Relaxed surfaces of HfTi4N (C2/c)

Miller indices refer to the conventional cell with roughly a = 13.1 Å, b = 5.2 Å, c = 5.6 Å, beta = 105.2°. A slab's termination, or an adsorbate's site, needn't be the most stable one. Unless it was free, the lattice is the bulk crystal's, which may come from another functional.

A (100) slab (8 Hf, 8 N and 32 Ti atoms), relaxed in PBEsol:
48
Lattice="5.6382 0 0 0 10.3293 0 0 0 27.6673" pbc="T T F"
Hf 4.293 0.509 7.711
Hf 1.474 9.82 7.711
Ti 2.16 2.017 8.83
Ti 4.979 8.312 8.83
Ti 5.025 3.073 8.864
Ti 2.206 7.257 8.864
Ti 2.981 4.736 10.141
Ti 0.162 5.593 10.141
Ti 0.177 0.404 10.165
Ti 2.997 9.925 10.165
N 4.788 3.901 10.65
N 1.969 6.429 10.65
N 1.971 1.298 10.715
N 4.791 9.031 10.715
Ti 3.755 2.197 11.186
Ti 0.923 2.972 11.205
Ti 3.742 7.357 11.205
Ti 0.936 8.133 11.186
Ti 4.571 4.69 12.532
Ti 1.752 5.639 12.532
Ti 1.757 0.477 12.568
Ti 4.576 9.853 12.568
Hf 5.313 2.079 13.834
Hf 2.494 3.115 13.834
Hf 5.313 7.214 13.834
Hf 2.494 8.251 13.834
Ti 3.231 0.477 15.099
Ti 0.416 4.69 15.135
Ti 3.235 5.639 15.135
Ti 0.412 9.853 15.099
Ti 1.232 2.197 16.481
Ti 4.064 2.972 16.462
Ti 1.245 7.357 16.462
Ti 4.051 8.133 16.481
N 3.016 1.298 16.952
N 0.199 3.901 17.018
N 3.019 6.429 17.018
N 0.197 9.031 16.952
Ti 4.81 0.404 17.502
Ti 2.006 4.736 17.526
Ti 4.825 5.593 17.526
Ti 1.991 9.925 17.502
Ti 2.827 2.017 18.837
Ti 5.601 3.073 18.804
Ti 2.782 7.257 18.804
Ti 0.008 8.312 18.837
Hf 0.694 0.509 19.957
Hf 3.513 9.82 19.957

A (100) slab (4 Hf, 4 N and 16 Ti atoms), relaxed in PBEsol with the first 10 atoms held:
24
Lattice="5.1647 0 0 0 5.6382 0 0 0 26.3731" pbc="T T F"
N 3.874 1.952 10.667
N 1.291 4.771 10.667
Ti 2.199 0.903 11.2
Ti 2.966 3.722 11.2
Ti 4.708 1.752 12.539
Ti 0.456 4.571 12.539
Hf 2.071 2.494 13.834
Hf 3.094 5.313 13.834
Ti 0.456 0.416 15.128
Ti 4.708 3.235 15.128
Hf 0.596 1.58 7.666
Hf 4.569 4.399 7.666
Ti 3.22 2.095 8.752
Ti 1.944 4.915 8.752
Ti 4.797 0.177 10.132
Ti 0.368 2.996 10.132
Ti 2.967 1.285 16.44
Ti 2.197 4.104 16.44
N 1.268 0.216 17.002
N 3.897 3.035 17.002
Ti 0.43 1.99 17.539
Ti 4.734 4.809 17.539
Ti 2.235 0.064 18.713
Ti 2.93 2.883 18.713

A (11-1) slab (6 Hf, 6 N and 24 Ti atoms), relaxed in PBEsol with the first 14 atoms held:
36
Lattice="7.0565 0 0 3.2764 6.9086 0 0 0 25.9894" pbc="T T F"
Ti 3.994 4.102 10.923
Hf 1.731 2.272 11.283
Ti 5.794 2.02 11.754
Ti 6.933 6.874 11.954
Hf 3.939 6.621 12.425
Ti 8.733 4.792 12.785
Ti 5.959 4.462 13.284
Ti 3.635 2.653 13.483
N 5.67 2.475 13.746
N 7.308 5.929 13.746
Ti 7.705 2.297 14.008
Ti 5.381 0.488 14.207
Ti 2.608 0.158 14.706
Hf 3.621 5.237 15.066
Hf 3.168 6.205 7.61
Ti 7.294 5.848 8.104
Ti 5.052 3.962 8.307
Hf 2.04 3.653 8.616
Ti 6.878 1.727 9.199
Ti 4.076 1.499 9.529
Ti 5.036 6.486 9.673
N 5.437 2.945 9.969
N 7.082 6.423 9.971
Ti 9.14 6.209 10.209
Ti 6.811 4.408 10.42
Ti 7.658 4.991 15.53
Ti 5.513 2.919 15.721
Hf 2.545 2.7 16.224
Ti 7.266 0.796 16.575
Ti 4.565 0.555 17.023
Ti 5.551 5.546 17.2
N 5.959 1.956 17.611
Ti 9.52 5.27 17.64
N 7.544 5.524 17.643
Ti 7.209 3.52 17.874
Ti 4.509 3.132 18.24

A (310) slab (8 Hf, 8 N and 32 Ti atoms), relaxed in PBEsol with the first 19 atoms held:
48
Lattice="5.6382 0 0 -1.735 10.0066 0 0 0 27.5908" pbc="T T F"
Ti 1.5 7.191 11.644
Ti -0.47 9.388 11.578
Hf 0.759 4.416 12.241
Ti 4.319 6.484 12.222
N 1.301 9.023 12.565
Ti 0.017 1.554 12.909
Hf 3.578 3.623 12.889
Ti 2.836 0.848 13.487
Ti 3.071 8.657 13.553
Ti 0.252 8.064 14.038
N 4.12 7.023 14.2
Ti 2.349 5.983 14.362
Ti -0.47 5.39 14.847
Ti 1.5 3.192 14.913
Hf 0.759 0.417 15.51
Ti 4.319 2.486 15.491
N 1.301 5.024 15.834
Ti 3.92 7.562 16.178
Hf 1.843 9.631 16.158
N 0.211 4.813 7.64
Ti 1.741 5.896 7.65
Ti 4.072 4.045 7.892
Ti 3.301 1.264 8.413
Ti 1.264 3.3 8.419
Ti 0.441 0.503 8.998
Hf 0.799 8.461 9.081
N 3.068 3.048 9.335
Ti 0 5.623 9.626
Hf 3.58 7.66 9.588
Ti 2.782 4.887 10.19
Ti 4.831 2.653 10.313
Ti 2.028 2.019 10.783
N 0.226 1.01 10.941
Ti 2.343 9.966 11.074
Ti 3.068 4.693 16.842
Ti 1.095 6.823 16.823
N 4.155 3.041 17.441
Ti 0.284 4.082 17.355
Ti 2.402 1.999 17.562
Ti 5.244 1.398 18.11
Ti -0.251 9.196 18.191
Ti 2.505 8.492 18.57
Hf -1.022 6.403 18.795
N 1.355 0.953 19.121
Ti 3.893 3.532 19.38
Hf 1.863 5.664 19.385
Ti 1.161 2.791 19.84
Ti 3.154 0.853 19.915

A (111) slab (8 Hf, 8 N and 32 Ti atoms), relaxed in PBEsol:
48
Lattice="7.0565 0 0 -0.5037 7.6295 0 0 0 28.3067" pbc="T T F"
Ti 0.488 4.208 7.747
Ti 4.588 3.942 7.859
Ti 5.761 6.424 8.374
Hf 2.742 5.993 8.562
N 6.351 0.716 8.893
Ti 4.368 1.055 8.905
N 6.107 4.547 9.048
Ti 1.265 0.5 9.222
Ti 6.459 2.603 9.641
Hf 2.426 3.225 9.572
Ti 0.506 5.377 10.267
Ti 4.747 4.859 10.539
Ti 6.091 0.045 10.948
Ti 2.789 7.182 11.177
Ti 4.366 2.236 11.729
Hf 1.314 1.752 11.884
Ti 2.449 4.424 12.289
N 4.73 0.344 12.445
N 4.476 4.151 12.455
Ti 6.508 3.888 12.603
Hf 0.54 6.593 12.963
Ti 4.592 6.075 13.151
Ti 6.154 1.156 13.691
Ti 3.365 0.637 13.942
Ti 4.196 3.445 14.364
Ti 1.406 2.926 14.616
Ti 2.464 5.637 15.156
Hf 6.516 5.119 15.344
Ti 1.052 0.194 15.703
N 2.831 3.739 15.862
N 2.58 7.561 15.852
Ti 4.608 7.287 16.018
Hf 6.246 2.33 16.423
Ti 3.194 1.846 16.577
Ti 4.267 4.53 17.13
Ti 1.47 4.037 17.359
Ti 2.309 6.853 17.768
Ti 6.551 6.335 18.04
Hf 5.134 0.857 18.735
Ti 1.101 1.479 18.666
Ti 6.295 3.582 19.084
N 0.95 7.164 19.259
Ti 3.192 3.027 19.402
N 1.21 3.366 19.413
Hf 4.314 5.719 19.745
Ti 1.295 5.288 19.933
Ti 2.972 0.14 20.447
Ti -0.488 7.504 20.56

A (11-3) slab (12 Hf, 12 N and 48 Ti atoms), relaxed in PBEsol:
72
Lattice="7.0565 0 0 -0.0001 14.9017 0 0 0 24.4645" pbc="T T F"
Ti 1.944 1.444 7.638
Hf 1.859 4.513 7.703
N 0.219 8.909 7.746
Ti 1.852 13.349 7.741
Ti 1.724 7.548 7.839
Ti 1.647 10.347 7.775
N 3.854 1.497 7.914
Ti 5.78 1.286 8.126
Hf 5.887 13.241 8.121
Ti 5.998 7.417 8.243
Ti 5.897 10.334 8.182
Ti 5.912 4.516 8.27
Ti 3.58 14.839 9.239
Ti 3.744 2.943 9.313
Ti 3.646 5.93 9.378
Hf 3.611 8.993 9.415
Ti 3.617 11.928 9.401
N 5.714 5.96 9.614
N 2.177 13.398 9.673
Hf 0.644 2.867 9.797
Ti 0.672 14.805 9.784
Ti 0.729 5.914 9.872
Ti 0.602 9.036 9.915
Ti 0.784 11.898 9.907
Ti 5.522 10.472 11.048
Ti 5.507 1.56 11.093
Ti 5.427 4.501 11.051
Ti 5.568 7.366 11.092
Hf 5.498 13.511 11.065
N 4.063 2.982 11.348
N 0.49 10.451 11.375
Ti 2.619 4.429 11.57
Ti 2.52 13.497 11.64
Ti 2.698 1.483 11.656
Hf 2.513 7.398 11.661
Ti 2.514 10.386 11.704
Ti 0.384 0.085 12.761
Hf 0.384 3.073 12.803
Ti 0.2 8.988 12.808
Ti 0.378 11.876 12.824
Ti 0.279 6.043 12.895
N 2.407 0.02 13.089
N 5.891 7.489 13.117
Ti 4.432 -0.001 13.416
Ti 4.386 3.105 13.372
Ti 4.527 5.97 13.414
Ti 4.447 8.911 13.372
Hf 4.456 11.862 13.4
Ti 2.295 1.435 14.55
Ti 2.168 4.557 14.592
Ti 2.114 13.474 14.557
Hf 2.254 7.605 14.668
Ti 2.225 10.568 14.68
N 0.72 11.975 14.791
N 4.24 4.511 14.85
Hf 6.343 1.478 15.049
Ti 6.308 4.541 15.086
Ti 6.337 13.445 15.064
Ti 6.21 7.528 15.152
Ti 6.374 10.534 15.225
Ti 3.956 3.055 16.222
Ti 4.042 5.955 16.195
Ti 4.057 0.138 16.283
Ti 4.174 9.185 16.339
Hf 4.067 12.132 16.344
Ti 1.174 2.923 16.625
N 6.1 8.974 16.551
Ti 1.25 0.124 16.69
N 2.679 1.563 16.719
Ti 1.045 12.024 16.724
Hf 1.038 5.958 16.762
Ti 0.953 9.027 16.826

A (10-1) slab (8 Hf, 8 N and 32 Ti atoms), relaxed in PBEsol:
48
Lattice="5.1647 0 0 0 12.8515 0 0 0 25.583" pbc="T T F"
Ti 0.37 2.629 7.747
Ti 2.212 9.055 7.747
Ti 3.193 1.169 8.294
Ti 4.554 7.595 8.294
N 3.849 3.057 8.602
Hf 2.041 6.286 8.586
N 3.898 9.483 8.602
Hf 0.542 12.712 8.586
Ti 4.771 4.767 9.256
Ti 2.976 11.193 9.256
Ti 2.206 3.355 9.72
Ti 0.377 9.781 9.72
Ti 4.821 2.135 10.316
Ti 2.926 8.561 10.316
Ti 2.097 0.683 10.833
Ti 0.485 7.108 10.833
N 1.332 2.508 11.414
Hf 3.063 5.733 11.353
N 1.25 8.934 11.414
Hf 4.684 12.159 11.353
Ti 0.48 4.301 11.959
Ti 2.103 10.726 11.959
Ti 2.998 2.874 12.525
Ti 4.749 9.3 12.525
Ti 0.416 1.65 13.058
Ti 2.167 8.075 13.058
Ti 3.062 0.223 13.624
Ti 4.685 6.648 13.624
N 3.915 2.016 14.169
Hf 2.101 5.216 14.23
N 3.833 8.441 14.169
Hf 0.481 11.642 14.23
Ti 4.68 3.841 14.75
Ti 3.067 10.266 14.75
Ti 2.239 2.388 15.267
Ti 0.344 8.814 15.267
Ti 4.788 1.168 15.863
Ti 2.959 7.594 15.863
Ti 0.393 6.182 16.327
Ti 2.189 12.608 16.327
N 1.267 1.466 16.981
Hf 3.124 4.663 16.997
N 1.315 7.892 16.981
Hf 4.623 11.089 16.997
Ti 0.611 3.354 17.289
Ti 1.972 9.78 17.289
Ti 2.953 1.894 17.836
Ti 4.794 8.32 17.836

A (21-1) slab (12 Hf, 12 N and 48 Ti atoms), relaxed in PBEsol:
72
Lattice="7.6462 0 0 -1.8897 13.7209 0 0 0 24.4867" pbc="T T F"
N 0.067 12.094 7.649
Ti 2.176 3.147 7.745
Hf 4.483 8.52 7.663
Ti 5.721 11.449 7.663
Ti 1.279 0.26 7.78
Ti 3.223 5.907 7.784
N 3.882 12.067 7.92
Ti 2.019 12.71 8.039
Hf 4.799 1.914 8.195
Ti 5.966 4.845 8.226
Ti 0.75 10.286 8.185
Ti -0.476 7.453 8.28
Hf -0.044 2.48 9.249
Ti 2.224 7.923 9.325
Ti 3.374 10.649 9.303
Ti 4.526 13.388 9.31
Ti 1.04 5.268 9.358
N 6.784 6.041 9.612
N 2.929 6.008 9.727
Ti 3.715 4.088 9.837
Ti -0.375 12.359 9.795
Ti 2.618 1.319 9.902
Ti 4.852 6.737 9.934
Hf 6.051 9.598 9.893
Ti 5.33 1.804 11.036
Ti 6.396 4.556 10.991
Ti 2.251 12.89 11.036
Hf 1.101 9.966 11.06
Ti -0.185 7.19 11.169
N 0.341 13.55 11.299
N 4.158 13.617 11.318
Ti 0.332 0.562 11.584
Ti 4.855 11.701 11.645
Hf 1.352 3.408 11.731
Ti 2.589 6.261 11.667
Ti 3.734 8.893 11.758
Ti -0.128 12.146 12.728
Ti 2.906 1.057 12.82
Hf 4.144 3.91 12.756
Ti -1.249 9.338 12.841
Ti 5.164 6.756 12.902
N -0.552 7.422 13.169
N 3.265 7.489 13.188
Ti 5.681 0.128 13.317
Hf 2.505 11.072 13.427
Ti 6.746 2.762 13.495
Ti 0.166 5.513 13.45
Ti 1.355 8.149 13.45
Ti 0.644 0.581 14.553
Ti 1.781 3.23 14.649
Ti 2.878 5.999 14.584
Hf 5.202 11.441 14.594
Ti 3.981 8.679 14.691
N 2.567 1.31 14.759
N 6.358 1.277 14.875
Ti 4.456 2.049 15.128
Hf 5.54 4.838 15.237
Ti -0.92 7.65 15.176
Ti 0.232 10.39 15.183
Ti 1.382 13.116 15.161
Ti 4.082 13.586 16.207
Ti 7.176 2.472 16.261
Hf 0.697 5.403 16.291
Ti 2.856 10.752 16.302
Ti 1.587 8.329 16.448
N -0.276 8.972 16.566
Ti 2.273 1.411 16.702
Ti 3.319 4.171 16.742
Ti 4.217 7.058 16.707
N 3.539 8.945 16.838
Ti 5.531 9.59 16.824
Hf -0.877 12.518 16.824
